Relaxed surfaces of Al2SiS2 (R-3m)

Miller indices refer to the conventional cell with roughly a = 3.6 Å, c = 56.6 Å. A slab's termination, or an adsorbate's site, needn't be the most stable one. Unless it was free, the lattice is the bulk crystal's, which may come from another functional.

A (0001) slab (4 Al, 4 S and 2 Si atoms), relaxed in r2SCAN+D4 with the first 2 atoms held:
10
Lattice="3.6491 0 0 -1.8245 3.1602 0 0 0 29.4996" pbc="T T F"
Al 1.825 1.053 13.675
S 0 0 14.661
S 0 0 6.96
Al 0 2.107 7.946
Si 0 2.107 10.369
Si 1.825 1.053 11.252
S 0 2.107 17.961
Al 1.825 1.053 18.964
Al 1.825 1.053 21.536
S 0 0 22.54

A (1 0 -1 22) slab (24 Al, 24 S and 12 Si atoms), relaxed in r2SCAN+D4:
60
Lattice="3.6491 0 0 0 29.8915 0 0 0 26.1188" pbc="T T F"
S 1.825 18.289 6.873
S 0 5.364 7.147
Si 0 29.244 7.235
Al 0 16.989 7.525
Al 1.825 4.294 8.065
S 0 27.05 8.238
S 1.825 13.662 8.849
S 0 20.627 8.942
Al 0 14.888 9.045
Al 1.825 28.229 8.953
S 1.825 7.936 9.123
Al 1.825 19.188 9.066
Si 0 0.76 9.209
Si 1.825 2.186 9.223
Al 0 6.476 9.227
S 0 10.469 10.918
S 1.825 22.969 10.948
Al 1.825 17.412 10.974
Si 0 4.87 11.074
Al 1.825 9.056 11.144
S 0 16.014 11.129
Al 0 21.537 11.081
Si 1.825 3.441 11.199
S 1.825 28.13 11.267
Al 0 29.536 11.361
S 1.825 13.062 12.702
Al 0 11.647 12.899
Si 0 6.152 13.042
Al 0 19.823 13.005
S 0 25.216 13.043
Si 1.825 7.571 13.077
S 1.825 18.399 13.076
Al 1.825 23.792 13.114
Al 1.825 2.076 13.219
S 0 0.66 13.417
Al 1.825 14.078 14.758
Si 0 10.281 14.92
S 0 15.485 14.852
Al 0 4.667 14.974
Si 1.825 8.852 15.044
Al 1.825 22.077 15.038
S 1.825 27.6 14.99
Al 0 26.202 15.145
S 1.825 3.254 15.201
S 0 20.645 15.17
Al 1.825 7.247 16.892
Si 0 11.537 16.896
Si 1.825 12.963 16.91
S 0 5.787 16.996
Al 0 24.426 17.053
Al 1.825 28.727 17.074
Al 0 15.385 17.165
S 1.825 22.987 17.177
S 0 0.06 17.27
S 1.825 16.564 17.881
Al 0 9.428 18.054
Al 1.825 26.625 18.594
Si 1.825 14.37 18.883
S 1.825 8.359 18.971
S 0 25.325 19.246

A (11-23) slab (28 Al, 28 S and 14 Si atoms), relaxed in r2SCAN+D4:
70
Lattice="6.3204 0 0 -1.0534 18.9675 0 0 0 26.5476" pbc="T T F"
Si 1.227 9.416 7.186
S 4.052 12.579 7.227
Al 2.135 11.609 7.607
S -0.059 16.223 7.64
S 5.314 1.707 8.082
Al 1.797 17.17 8.192
S 1.045 5.135 8.346
Si 3.204 8.56 8.289
Al 3.463 0.662 8.436
Si 5.485 9.369 8.551
Al 2.874 6.221 8.789
Al 5.208 11.766 8.958
S 0.973 12.793 9.187
S 3.175 15.908 9.49
Al 5.277 16.982 9.531
Al -0.017 0.595 9.785
S 2.089 1.648 9.957
S 4.18 4.94 10.167
Al 0.019 5.823 10.198
Si 0.006 8.241 10.403
Si 2.179 9.12 10.416
Al 2.077 11.551 10.817
S 4.187 12.487 10.931
S 0.009 15.795 11.272
Al 2.105 16.789 11.382
Al 3.162 0.416 11.639
S 5.254 1.421 11.724
S 1.034 4.721 12.009
Al 3.141 5.672 12.108
Si 3.165 8.091 12.291
Si 5.303 8.953 12.365
Al 5.253 11.353 12.633
S 1.05 12.309 12.735
S 3.187 15.617 13.048
Al 5.291 16.638 13.149
Al 6.296 0.223 13.399
S 2.08 1.245 13.5
S 4.217 4.552 13.813
Al 0.014 5.508 13.914
Si -0.036 7.909 14.183
Si 2.102 8.771 14.257
Al 2.126 11.189 14.44
S 4.233 12.14 14.539
S 0.013 15.44 14.823
Al 2.105 16.445 14.909
Al 3.162 0.073 15.165
S 5.258 1.066 15.276
S 1.08 4.374 15.617
Al 3.19 5.311 15.731
Si 3.088 7.741 16.132
Si 5.261 8.62 16.145
Al 5.248 11.038 16.349
S 1.087 11.921 16.381
S 3.178 15.213 16.591
Al 5.284 16.267 16.763
Al 5.256 18.847 17.017
S 2.092 0.953 17.058
S 4.294 4.069 17.36
Al 0.059 5.096 17.59
Al 2.393 10.641 17.759
Si -0.218 7.493 17.997
Al 1.804 16.199 18.111
S 4.222 11.726 18.201
Si 2.063 8.301 18.258
Al 2.417 18.659 18.356
S -0.047 15.154 18.466
S 5.326 0.638 18.908
Al 3.132 5.253 18.941
S 1.215 4.282 19.321
Si 4.04 7.446 19.362

A (1 0 -1 10) slab (16 Al, 16 S and 8 Si atoms), relaxed in r2SCAN+D4 with the first 14 atoms held:
40
Lattice="3.6491 0 0 0 21.6195 0 0 0 25.1413" pbc="T T F"
Al 0 15.878 10.79
Al 1.825 0.417 10.973
S 1.825 17.252 11.23
Si 1.825 12.477 11.481
Si 0 13.761 11.971
S 0 8.987 12.222
Al 0 4.203 12.479
Al 1.825 10.361 12.662
S 1.825 5.592 12.91
S 1.825 0.567 13.301
Al 1.825 17.417 13.55
Al 0 1.957 13.733
S 0 18.792 13.989
Si 0 14.017 14.241
S 1.825 2.534 7.421
Al 0 1.09 7.551
S 1.825 19.092 7.763
Al 0 20.223 8.305
S 0 15.479 8.493
Al 1.825 14.073 8.626
Si 0 10.495 8.723
Si 1.825 11.771 9.134
S 1.825 7.165 9.539
Al 1.825 2.719 9.801
Al 0 8.339 9.924
S 0 4.08 10.15
S 0 20.666 10.621
Si 1.825 15.311 14.867
S 1.825 10.486 14.986
Al 1.825 6.114 15.221
Al 0 11.84 15.281
S 0 7.245 15.744
Al 1.825 3.66 16.006
S 0 2.211 16.059
Al 0 19.523 16.274
S 1.825 20.721 16.59
Si 1.825 16.13 17.22
Al 1.825 13.806 17.382
Si 0 17.419 17.544
S 0 12.413 17.553
